Relaxed structures from a DFT study of AlEt3 adsorbed on bare W(110)

They can include metastable forms and reference structures, such as a clean host or a free molecule. Learned potentials proposed many of the starting structures, and made any amorphous part.

A slab (AlC6H15W64), relaxed in r2SCAN+rVV10 with the first 32 atoms held:
86
Lattice="10.9511 0 0 -3.6504 10.3248 0 0 0 28" pbc="T T F"
W 0.913 1.291 5
W 3.65 1.291 5
W 6.388 1.291 5
W 9.126 1.291 5
W 0 3.872 5
W 2.738 3.872 5
W 5.476 3.872 5
W 8.213 3.872 5
W -0.913 6.453 5
W 1.825 6.453 5
W 4.563 6.453 5
W 7.301 6.453 5
W -1.825 9.034 5
W 0.913 9.034 5
W 3.65 9.034 5
W 6.388 9.034 5
W 0 0 7.235
W 2.738 0 7.235
W 5.476 0 7.235
W 8.213 0 7.235
W -0.913 2.581 7.235
W 1.825 2.581 7.235
W 4.563 2.581 7.235
W 7.301 2.581 7.235
W -1.825 5.162 7.235
W 0.913 5.162 7.235
W 3.65 5.162 7.235
W 6.388 5.162 7.235
W -2.738 7.744 7.235
W 0 7.744 7.235
W 2.738 7.744 7.235
W 5.476 7.744 7.235
W 0.914 1.29 9.472
W 3.658 1.288 9.48
W 6.401 1.279 9.497
W 9.119 1.303 9.48
W 0.007 3.871 9.478
W 2.741 3.87 9.475
W 5.483 3.863 9.479
W 8.214 3.877 9.468
W 1.827 6.447 9.476
W 4.565 6.449 9.469
W -0.913 6.454 9.482
W 7.295 6.46 9.473
W -1.831 9.035 9.471
W 0.908 9.033 9.47
W 3.643 9.035 9.479
W 6.376 9.041 9.479
W 0.024 0.006 11.629
W -0.884 2.599 11.616
W 1.834 2.583 11.648
W 4.55 2.586 11.623
W 3.649 5.149 11.637
W -1.814 5.18 11.621
W 0.919 5.157 11.649
W 6.384 5.192 11.619
W -0.009 7.733 11.628
W 2.724 7.712 11.604
W -2.736 7.751 11.639
W -0.941 10.318 11.622
W 7.322 2.628 11.72
W 5.483 7.726 11.657
W 1.789 10.288 11.711
W 4.6 10.303 11.717
H 7.288 3.643 13.616
H 0.945 9.833 13.745
Al 6.904 0.93 13.768
H 5.593 7.918 13.89
H 9.671 0.029 14.11
C 4.981 10.009 14.113
C 7.33 2.796 14.364
H 3.902 8.124 14.424
C 5.269 0.033 14.472
H 9.498 2.577 14.541
C 4.907 8.543 14.511
H 4.104 1.87 14.683
H 8.279 0.252 15.016
H 6.464 3.062 14.984
C 8.65 2.959 15.121
H 1.962 9.511 15.08
C 4.393 0.998 15.28
H 8.867 4.008 15.345
H 5.271 8.355 15.529
H 3.465 0.523 15.615
H 8.639 2.414 16.07
H 4.917 1.367 16.165

A slab (AlC6H15W64), relaxed in r2SCAN+rVV10 with the first 32 atoms held:
86
Lattice="10.9511 0 0 -3.6504 10.3248 0 0 0 28" pbc="T T F"
W 0.913 1.291 5
W 3.65 1.291 5
W 6.388 1.291 5
W 9.126 1.291 5
W 0 3.872 5
W 2.738 3.872 5
W 5.476 3.872 5
W 8.213 3.872 5
W -0.913 6.453 5
W 1.825 6.453 5
W 4.563 6.453 5
W 7.301 6.453 5
W -1.825 9.034 5
W 0.913 9.034 5
W 3.65 9.034 5
W 6.388 9.034 5
W 0 0 7.235
W 2.738 0 7.235
W 5.476 0 7.235
W 8.213 0 7.235
W -0.913 2.581 7.235
W 1.825 2.581 7.235
W 4.563 2.581 7.235
W 7.301 2.581 7.235
W -1.825 5.162 7.235
W 0.913 5.162 7.235
W 3.65 5.162 7.235
W 6.388 5.162 7.235
W -2.738 7.744 7.235
W 0 7.744 7.235
W 2.738 7.744 7.235
W 5.476 7.744 7.235
W 0.913 1.289 9.482
W 3.655 1.287 9.476
W 6.387 1.291 9.47
W 9.125 1.295 9.469
W -0.003 3.871 9.468
W 2.734 3.868 9.468
W 5.462 3.882 9.49
W 8.203 3.879 9.474
W 1.835 6.449 9.48
W 4.578 6.444 9.5
W -0.911 6.453 9.468
W 7.288 6.462 9.487
W -1.821 9.031 9.477
W 0.913 9.034 9.472
W 3.657 9.028 9.478
W 6.391 9.039 9.47
W 0.007 0.008 11.626
W 8.209 0.03 11.614
W 1.815 2.566 11.618
W 4.553 2.555 11.627
W 7.305 2.555 11.62
W 10.033 2.585 11.637
W -1.797 5.169 11.614
W 0.884 5.157 11.619
W 0.003 7.748 11.642
W -2.719 7.758 11.625
W 2.714 7.762 11.613
W -0.907 10.318 11.648
W 1.821 10.322 11.642
W 3.619 5.13 11.732
W 6.42 5.145 11.737
W 5.488 7.785 11.731
H 7.247 4.382 13.473
H 2.545 4.91 13.537
H 5.471 8.823 13.616
Al 5.053 6.093 13.85
C 6.687 4.984 14.272
C 3.343 5.14 14.316
C 5.206 8.021 14.37
H 3.047 8.38 14.494
H 4.14 3.123 14.578
H 8.069 6.65 14.566
H 6.269 4.146 14.843
H 2.8 5.903 14.887
H 6.093 8.075 15.013
C 3.523 3.849 15.117
C 7.772 5.719 15.06
C 3.951 8.514 15.101
H 8.68 5.115 15.171
H 2.565 3.362 15.325
H 4.008 9.579 15.343
H 3.797 7.965 16.034
H 4.014 4.043 16.075
H 7.42 5.974 16.063

A slab (AlC6H15W64), relaxed in r2SCAN+rVV10 with the first 32 atoms held:
86
Lattice="10.9511 0 0 -3.6504 10.3248 0 0 0 28" pbc="T T F"
W 0.913 1.291 5
W 3.65 1.291 5
W 6.388 1.291 5
W 9.126 1.291 5
W 0 3.872 5
W 2.738 3.872 5
W 5.476 3.872 5
W 8.213 3.872 5
W -0.913 6.453 5
W 1.825 6.453 5
W 4.563 6.453 5
W 7.301 6.453 5
W -1.825 9.034 5
W 0.913 9.034 5
W 3.65 9.034 5
W 6.388 9.034 5
W 0 0 7.235
W 2.738 0 7.235
W 5.476 0 7.235
W 8.213 0 7.235
W -0.913 2.581 7.235
W 1.825 2.581 7.235
W 4.563 2.581 7.235
W 7.301 2.581 7.235
W -1.825 5.162 7.235
W 0.913 5.162 7.235
W 3.65 5.162 7.235
W 6.388 5.162 7.235
W -2.738 7.744 7.235
W 0 7.744 7.235
W 2.738 7.744 7.235
W 5.476 7.744 7.235
W 0.913 1.292 9.479
W 3.652 1.282 9.472
W 6.391 1.288 9.473
W 9.119 1.298 9.477
W -0.007 3.875 9.47
W 2.733 3.872 9.464
W 5.466 3.877 9.485
W 8.197 3.882 9.488
W 1.841 6.442 9.488
W 4.578 6.442 9.487
W -0.907 6.451 9.476
W 7.305 6.463 9.466
W -1.819 9.034 9.481
W 0.917 9.029 9.478
W 3.65 9.032 9.472
W 6.391 9.047 9.457
W 8.211 0 11.637
W 4.553 2.537 11.592
W 1.809 2.561 11.602
W 10.035 2.58 11.639
W -1.798 5.169 11.629
W 0.896 5.159 11.642
W -2.719 7.749 11.626
W 0.012 7.749 11.646
W 2.755 7.748 11.642
W 5.504 7.784 11.62
W -0.915 10.313 11.649
W 1.825 10.306 11.635
W 7.289 10.318 11.635
W 7.308 2.568 11.664
W 3.631 5.135 11.763
W 6.412 5.181 11.771
H 7.465 2.744 13.837
Al 4.941 6.273 13.796
H 3.303 3.793 13.91
C 6.802 4.836 14.051
H 7.833 5.211 14.117
C 3.43 4.846 14.189
H 1.271 5.105 14.192
H 5.771 2.924 14.388
C 6.766 3.368 14.453
C 2.141 5.385 14.808
H 6.42 8.977 14.805
H 6.371 5.389 14.918
H 2.128 6.475 14.875
H 4.183 4.737 14.995
C 5.004 7.434 15.403
H 4.142 8.109 15.351
H 7.151 3.191 15.465
H 7.179 7.614 15.606
C 6.285 8.246 15.607
H 1.96 4.971 15.805
H 4.823 6.792 16.277
H 6.277 8.793 16.554

A slab (AlC6H15W64), relaxed in r2SCAN+rVV10 with the first 32 atoms held:
86
Lattice="10.9511 0 0 -3.6504 10.3248 0 0 0 28" pbc="T T F"
W 0.913 1.291 5
W 3.65 1.291 5
W 6.388 1.291 5
W 9.126 1.291 5
W 0 3.872 5
W 2.738 3.872 5
W 5.476 3.872 5
W 8.213 3.872 5
W -0.913 6.453 5
W 1.825 6.453 5
W 4.563 6.453 5
W 7.301 6.453 5
W -1.825 9.034 5
W 0.913 9.034 5
W 3.65 9.034 5
W 6.388 9.034 5
W 0 0 7.235
W 2.738 0 7.235
W 5.476 0 7.235
W 8.213 0 7.235
W -0.913 2.581 7.235
W 1.825 2.581 7.235
W 4.563 2.581 7.235
W 7.301 2.581 7.235
W -1.825 5.162 7.235
W 0.913 5.162 7.235
W 3.65 5.162 7.235
W 6.388 5.162 7.235
W -2.738 7.744 7.235
W 0 7.744 7.235
W 2.738 7.744 7.235
W 5.476 7.744 7.235
W 0.907 1.278 9.459
W 3.65 1.288 9.481
W 6.385 1.298 9.473
W 9.121 1.293 9.479
W -0.005 3.867 9.478
W 2.72 3.875 9.477
W 5.466 3.875 9.48
W 8.204 3.879 9.482
W -0.898 6.442 9.491
W 1.827 6.45 9.49
W 4.574 6.451 9.464
W 7.312 6.454 9.466
W -1.813 9.029 9.484
W 0.908 9.043 9.469
W 3.651 9.041 9.467
W 6.385 9.037 9.475
W 0.009 0.018 11.631
W 8.204 0.019 11.635
W 1.786 2.545 11.632
W 4.529 2.535 11.649
W 7.274 2.563 11.64
W 10.035 2.587 11.633
W 2.753 7.78 11.599
W 5.481 7.775 11.608
W 8.201 7.757 11.618
W 1.815 10.321 11.639
W 6.38 5.138 11.676
W 3.706 5.229 11.717
W 9.098 5.167 11.651
W -0.01 7.716 11.708
W -0.911 10.302 11.66
W 0.948 5.202 11.774
H 6.182 5.184 13.628
Al 2.561 3.87 13.706
C 5.029 5.325 13.668
C 0.177 6.265 13.662
H -0.081 7.386 13.702
H -1.917 5.462 13.795
H 5.273 7.501 13.968
H 4.86 4.468 14.333
H 1.058 6.268 14.315
C -0.974 5.574 14.392
C 4.857 6.611 14.481
H -0.687 4.575 14.721
H 3.805 6.837 14.665
H -1.327 6.149 15.257
H 5.377 6.558 15.446
C 2.67 3.771 15.669
H 3.132 1.64 15.788
H 4.556 2.661 15.804
H 1.648 3.674 16.054
H 3.053 4.715 16.075
C 3.523 2.592 16.157
H 3.557 2.535 17.248

A slab (AlC6H15W64), relaxed in r2SCAN+rVV10 with the first 32 atoms held:
86
Lattice="10.9511 0 0 -3.6504 10.3248 0 0 0 28" pbc="T T F"
W 0.913 1.291 5
W 3.65 1.291 5
W 6.388 1.291 5
W 9.126 1.291 5
W 0 3.872 5
W 2.738 3.872 5
W 5.476 3.872 5
W 8.213 3.872 5
W -0.913 6.453 5
W 1.825 6.453 5
W 4.563 6.453 5
W 7.301 6.453 5
W -1.825 9.034 5
W 0.913 9.034 5
W 3.65 9.034 5
W 6.388 9.034 5
W 0 0 7.235
W 2.738 0 7.235
W 5.476 0 7.235
W 8.213 0 7.235
W -0.913 2.581 7.235
W 1.825 2.581 7.235
W 4.563 2.581 7.235
W 7.301 2.581 7.235
W -1.825 5.162 7.235
W 0.913 5.162 7.235
W 3.65 5.162 7.235
W 6.388 5.162 7.235
W -2.738 7.744 7.235
W 0 7.744 7.235
W 2.738 7.744 7.235
W 5.476 7.744 7.235
W 0.903 1.287 9.464
W 3.643 1.297 9.489
W 6.39 1.294 9.477
W 9.13 1.293 9.475
W 0.005 3.869 9.474
W 2.752 3.865 9.487
W 5.465 3.881 9.497
W 8.207 3.886 9.466
W 1.834 6.443 9.475
W 4.57 6.447 9.484
W -0.92 6.46 9.471
W 7.301 6.455 9.481
W -1.831 9.048 9.47
W 0.903 9.029 9.456
W 3.645 9.031 9.473
W 6.381 9.039 9.489
W -0.893 2.577 11.648
W 7.346 2.619 11.64
W -1.797 5.131 11.639
W 0.844 5.199 11.619
W 0.011 7.749 11.614
W 2.739 7.746 11.628
W 5.424 7.79 11.617
W -0.927 10.316 11.633
W 1.776 10.288 11.636
W 7.286 10.32 11.643
W 8.188 0.022 11.703
W 4.646 2.538 11.733
W 1.82 2.601 11.662
W 3.648 5.14 11.727
W 6.418 5.195 11.742
W 8.178 7.757 11.671
C 3.239 3.48 13.325
C 7.945 6.049 13.362
H 2.299 2.898 13.629
Al 6.451 1.23 13.686
H 4.082 2.788 13.691
H 5.841 5.22 13.669
H 8.882 5.518 13.711
H 3.425 5.739 13.653
H 8.145 7.134 13.653
C 3.27 4.731 14.194
C 6.787 5.561 14.223
H 2.312 4.893 14.69
H 7.071 4.696 14.824
H 6.39 6.364 14.848
H 4.074 4.7 14.93
C 6.411 1.282 15.66
H 4.274 1.66 15.928
H 6.394 0.24 16.001
H 7.363 1.695 16.013
H 5.27 3.111 15.995
C 5.237 2.052 16.27
H 5.232 2.008 17.363

A slab (AlC6H15W64), relaxed in rev-vdW-DF2 with the first 32 atoms held:
86
Lattice="10.9873 0 0 -3.6624 10.3589 0 0 0 28.0924" pbc="T T F"
W 0.916 1.295 5.016
W 3.662 1.295 5.016
W 6.409 1.295 5.016
W 9.156 1.295 5.016
W 0 3.885 5.016
W 2.747 3.885 5.016
W 5.494 3.885 5.016
W 8.24 3.885 5.016
W -0.916 6.474 5.016
W 1.831 6.474 5.016
W 4.578 6.474 5.016
W 7.325 6.474 5.016
W -1.831 9.064 5.016
W 0.916 9.064 5.016
W 3.662 9.064 5.016
W 6.409 9.064 5.016
W 0 0 7.259
W 2.747 0 7.259
W 5.494 0 7.259
W 8.24 0 7.259
W -0.916 2.59 7.259
W 1.831 2.59 7.259
W 4.578 2.59 7.259
W 7.325 2.59 7.259
W -1.831 5.179 7.259
W 0.916 5.179 7.259
W 3.662 5.179 7.259
W 6.409 5.179 7.259
W -2.747 7.77 7.259
W 0 7.77 7.259
W 2.747 7.77 7.259
W 5.494 7.77 7.259
W 0.917 1.294 9.5
W 3.669 1.292 9.506
W 6.423 1.283 9.527
W 9.148 1.307 9.509
W 0.007 3.883 9.506
W 2.75 3.884 9.504
W 5.502 3.876 9.506
W 8.241 3.888 9.497
W -0.915 6.475 9.509
W 1.833 6.469 9.504
W 4.58 6.47 9.498
W 7.321 6.481 9.499
W -1.837 9.064 9.498
W 0.912 9.063 9.498
W 3.655 9.065 9.506
W 6.395 9.072 9.506
W 2.733 7.735 11.64
W 0.024 0.009 11.66
W -0.886 2.609 11.652
W 1.84 2.591 11.682
W 4.568 2.592 11.656
W -1.82 5.198 11.656
W 0.922 5.174 11.684
W 3.661 5.165 11.673
W 6.406 5.209 11.651
W -2.745 7.776 11.672
W -0.01 7.758 11.664
W 5.499 7.751 11.681
W 1.796 10.321 11.735
W -0.942 10.351 11.656
W 7.348 2.635 11.75
W 4.611 10.338 11.755
H 7.3 3.667 13.664
Al 6.915 0.938 13.816
H 0.975 9.824 13.831
H 5.599 7.947 13.944
H 9.714 0.034 14.119
C 5.001 10.053 14.159
C 7.338 2.816 14.416
H 3.911 8.169 14.507
C 5.294 0.022 14.556
H 9.52 2.654 14.606
C 4.927 8.588 14.576
H 4.047 1.818 14.729
H 6.454 3.072 15.029
H 8.339 0.282 15.067
C 8.648 2.989 15.196
H 2.011 9.552 15.183
C 4.393 0.977 15.354
H 8.831 4.043 15.464
H 5.305 8.412 15.6
H 3.49 0.468 15.731
H 8.644 2.405 16.132
H 4.922 1.405 16.22

A slab (AlC6H15W64), relaxed in vdW-DF2 with the first 32 atoms held:
86
Lattice="11.2424 0 0 -3.7475 10.5994 0 0 0 28.7448" pbc="T T F"
W 0.937 1.325 5.133
W 3.747 1.325 5.133
W 6.558 1.325 5.133
W 9.369 1.325 5.133
W 0 3.975 5.133
W 2.811 3.975 5.133
W 5.622 3.975 5.133
W 8.431 3.975 5.133
W -0.937 6.625 5.133
W 1.873 6.625 5.133
W 4.684 6.625 5.133
W 7.495 6.625 5.133
W -1.874 9.274 5.133
W 0.937 9.274 5.133
W 3.747 9.274 5.133
W 6.558 9.274 5.133
W 0 0 7.428
W 2.811 0 7.428
W 5.622 0 7.428
W 8.431 0 7.428
W -0.937 2.65 7.428
W 1.873 2.65 7.428
W 4.684 2.65 7.428
W 7.495 2.65 7.428
W -1.874 5.299 7.428
W 0.937 5.299 7.428
W 3.747 5.299 7.428
W 6.558 5.299 7.428
W -2.811 7.95 7.428
W 0 7.95 7.428
W 2.811 7.95 7.428
W 5.622 7.95 7.428
W 0.94 1.322 9.728
W 3.749 1.323 9.728
W 9.355 1.335 9.741
W 0.006 3.973 9.728
W 2.814 3.975 9.73
W 5.631 3.965 9.732
W 8.431 3.976 9.724
W -0.939 6.622 9.732
W 1.874 6.621 9.729
W 4.686 6.621 9.723
W 7.494 6.63 9.719
W -1.877 9.274 9.726
W 0.927 9.271 9.713
W 3.742 9.273 9.723
W 6.539 9.288 9.739
W 6.58 1.315 9.753
W 0.026 0.009 11.931
W 2.814 0.001 11.949
W 4.668 2.64 11.938
W -0.909 2.67 11.922
W -1.865 5.318 11.926
W 3.746 5.287 11.949
W 6.554 5.324 11.919
W 2.808 7.932 11.925
W 5.622 7.931 11.936
W -2.804 7.956 11.944
W 0.003 7.963 11.945
W 1.882 2.655 11.954
W 7.519 2.67 12.049
W 0.943 5.301 11.956
W 1.858 10.574 11.95
W 4.677 10.578 12.107
H 7.459 3.765 14.095
Al 6.96 0.966 14.269
H 9.96 0.029 14.391
H 5.61 8.22 14.539
C 5.157 10.368 14.53
C 7.396 2.918 14.805
C 5.042 8.951 15.133
H 3.786 0.833 15.184
H 9.553 2.833 15.239
H 4.011 8.596 15.176
H 8.658 0.478 15.342
H 6.461 3.142 15.336
H 1.86 9.702 15.496
C 5.809 0.156 15.714
C 8.615 3.057 15.755
C 4.481 0.886 16.028
H 8.695 4.076 16.147
H 5.458 8.909 16.147
H 4.637 1.946 16.251
H 6.446 0.16 16.613
H 8.538 2.383 16.613
H 3.976 0.445 16.894

A slab (AlC6H15W64), relaxed in rev-vdW-DF2 with the first 32 atoms held:
86
Lattice="10.9873 0 0 -3.6624 10.3589 0 0 0 28.0924" pbc="T T F"
W 0.916 1.295 5.016
W 3.662 1.295 5.016
W 6.409 1.295 5.016
W 9.156 1.295 5.016
W 0 3.885 5.016
W 2.747 3.885 5.016
W 5.494 3.885 5.016
W 8.24 3.885 5.016
W -0.916 6.474 5.016
W 1.831 6.474 5.016
W 4.578 6.474 5.016
W 7.325 6.474 5.016
W -1.831 9.064 5.016
W 0.916 9.064 5.016
W 3.662 9.064 5.016
W 6.409 9.064 5.016
W 0 0 7.259
W 2.747 0 7.259
W 5.494 0 7.259
W 8.24 0 7.259
W -0.916 2.59 7.259
W 1.831 2.59 7.259
W 4.578 2.59 7.259
W 7.325 2.59 7.259
W -1.831 5.179 7.259
W 0.916 5.179 7.259
W 3.662 5.179 7.259
W 6.409 5.179 7.259
W -2.747 7.77 7.259
W 0 7.77 7.259
W 2.747 7.77 7.259
W 5.494 7.77 7.259
W 0.906 1.293 9.492
W 3.654 1.302 9.519
W 6.411 1.298 9.505
W 9.161 1.296 9.503
W 0.005 3.88 9.502
W 2.762 3.878 9.515
W 5.483 3.895 9.525
W 8.235 3.899 9.49
W -0.923 6.481 9.5
W 1.841 6.465 9.504
W 4.584 6.468 9.512
W 7.323 6.476 9.508
W -1.837 9.078 9.498
W 0.906 9.058 9.482
W 3.657 9.061 9.501
W 6.402 9.069 9.518
W 0.008 7.776 11.649
W 8.216 0.019 11.734
W -0.896 2.586 11.681
W 1.824 2.612 11.695
W 7.371 2.625 11.671
W -1.8 5.146 11.669
W 0.85 5.216 11.652
W 2.746 7.769 11.661
W 5.441 7.814 11.652
W 8.203 7.785 11.704
W 1.783 10.32 11.671
W -0.932 10.35 11.667
W 7.309 10.354 11.677
W 4.666 2.546 11.761
W 3.66 5.152 11.758
W 6.441 5.215 11.768
C 3.261 3.483 13.366
C 7.983 6.063 13.401
Al 6.492 1.223 13.73
H 4.103 2.783 13.738
H 2.313 2.893 13.666
H 5.867 5.25 13.717
H 3.422 5.751 13.703
H 8.186 7.158 13.689
H 8.931 5.535 13.754
C 3.287 4.734 14.244
C 6.826 5.574 14.271
H 2.325 4.881 14.758
H 7.112 4.695 14.865
H 6.442 6.38 14.916
H 4.105 4.708 14.979
C 6.45 1.26 15.717
H 6.447 0.205 16.043
H 4.301 1.607 16.003
H 7.408 1.682 16.068
H 5.286 3.081 16.084
C 5.268 2.01 16.345
H 5.273 1.95 17.446

A slab (AlC6H15W64), relaxed in vdW-DF2 with the first 32 atoms held:
86
Lattice="11.2424 0 0 -3.7475 10.5994 0 0 0 28.7448" pbc="T T F"
W 0.937 1.325 5.133
W 3.747 1.325 5.133
W 6.558 1.325 5.133
W 9.369 1.325 5.133
W 0 3.975 5.133
W 2.811 3.975 5.133
W 5.622 3.975 5.133
W 8.431 3.975 5.133
W -0.937 6.625 5.133
W 1.873 6.625 5.133
W 4.684 6.625 5.133
W 7.495 6.625 5.133
W -1.874 9.274 5.133
W 0.937 9.274 5.133
W 3.747 9.274 5.133
W 6.558 9.274 5.133
W 0 0 7.428
W 2.811 0 7.428
W 5.622 0 7.428
W 8.431 0 7.428
W -0.937 2.65 7.428
W 1.873 2.65 7.428
W 4.684 2.65 7.428
W 7.495 2.65 7.428
W -1.874 5.299 7.428
W 0.937 5.299 7.428
W 3.747 5.299 7.428
W 6.558 5.299 7.428
W -2.811 7.95 7.428
W 0 7.95 7.428
W 2.811 7.95 7.428
W 5.622 7.95 7.428
W 0.93 1.33 9.723
W 3.745 1.332 9.743
W 6.558 1.325 9.731
W 9.375 1.323 9.726
W -0.012 3.979 9.734
W 5.609 3.981 9.742
W 8.443 3.973 9.697
W -0.949 6.628 9.734
W 1.883 6.617 9.719
W 4.68 6.628 9.717
W 7.508 6.621 9.742
W -1.884 9.286 9.731
W 0.931 9.269 9.7
W 3.747 9.27 9.727
W 6.561 9.275 9.743
W 2.824 3.97 9.751
W 2.799 0.006 11.936
W -0.922 2.678 11.947
W 7.547 2.707 11.931
W 6.525 5.298 11.915
W 0.878 5.357 11.914
W 2.829 7.937 11.924
W 5.598 7.948 11.933
W 0.043 7.991 11.896
W 7.487 10.594 11.947
W 8.425 0.009 11.998
W 4.772 2.603 12.045
W 1.851 2.675 11.975
W 3.739 5.264 12.03
W 8.401 7.941 12.014
W 1.835 10.572 11.957
W -1.887 5.339 12.063
C 3.416 3.566 13.831
Al 6.7 1.218 14.026
H 2.441 3.056 14.052
C 8.904 6.444 14.078
H -2.574 7.55 14.121
H 4.163 2.825 14.195
H 3.501 5.794 14.251
H -1.34 6.42 14.526
H 6.876 5.765 14.631
C 3.506 4.807 14.765
C 7.896 5.763 15.038
H 8.178 4.724 15.22
H 4.427 4.781 15.349
H 2.644 4.848 15.436
C 6.797 1.327 16.02
H 7.855 6.282 16.005
H 7.852 1.492 16.275
H 6.167 3.409 16.346
H 6.543 0.335 16.411
H 4.853 2.239 16.498
C 5.916 2.405 16.7
H 6.042 2.404 17.788

A slab (W64), relaxed in vdW-DF2 with the first 32 atoms held:
64
Lattice="11.2424 0 0 -3.7475 10.5994 0 0 0 28.7448" pbc="T T F"
W 0.937 1.325 5.133
W 3.747 1.325 5.133
W 6.558 1.325 5.133
W 9.369 1.325 5.133
W 0 3.975 5.133
W 2.811 3.975 5.133
W 5.622 3.975 5.133
W 8.431 3.975 5.133
W -0.937 6.625 5.133
W 1.873 6.625 5.133
W 4.684 6.625 5.133
W 7.495 6.625 5.133
W -1.874 9.274 5.133
W 0.937 9.274 5.133
W 3.747 9.274 5.133
W 6.558 9.274 5.133
W 0 0 7.428
W 2.811 0 7.428
W 5.622 0 7.428
W 8.431 0 7.428
W -0.937 2.65 7.428
W 1.873 2.65 7.428
W 4.684 2.65 7.428
W 7.495 2.65 7.428
W -1.874 5.299 7.428
W 0.937 5.299 7.428
W 3.747 5.299 7.428
W 6.558 5.299 7.428
W -2.811 7.95 7.428
W 0 7.95 7.428
W 2.811 7.95 7.428
W 5.622 7.95 7.428
W 0.936 1.325 9.73
W 3.747 1.325 9.73
W 6.558 1.325 9.73
W 9.368 1.325 9.73
W 0 3.975 9.73
W 2.81 3.975 9.73
W 5.621 3.975 9.73
W 8.431 3.975 9.73
W -0.937 6.625 9.73
W 1.873 6.625 9.73
W 4.684 6.625 9.73
W 7.495 6.625 9.73
W -1.874 9.275 9.73
W 0.937 9.275 9.73
W 3.747 9.275 9.73
W 6.558 9.275 9.73
W 0 0.001 11.949
W 2.81 0.001 11.949
W 5.621 0 11.949
W 8.431 0 11.949
W 4.683 2.65 11.949
W 7.495 2.65 11.949
W -0.937 2.651 11.949
W 1.873 2.65 11.949
W -1.874 5.301 11.949
W 0.937 5.3 11.949
W 3.747 5.3 11.949
W 6.558 5.3 11.949
W 2.81 7.95 11.949
W 5.621 7.95 11.949
W -2.811 7.95 11.949
W -0.001 7.95 11.949
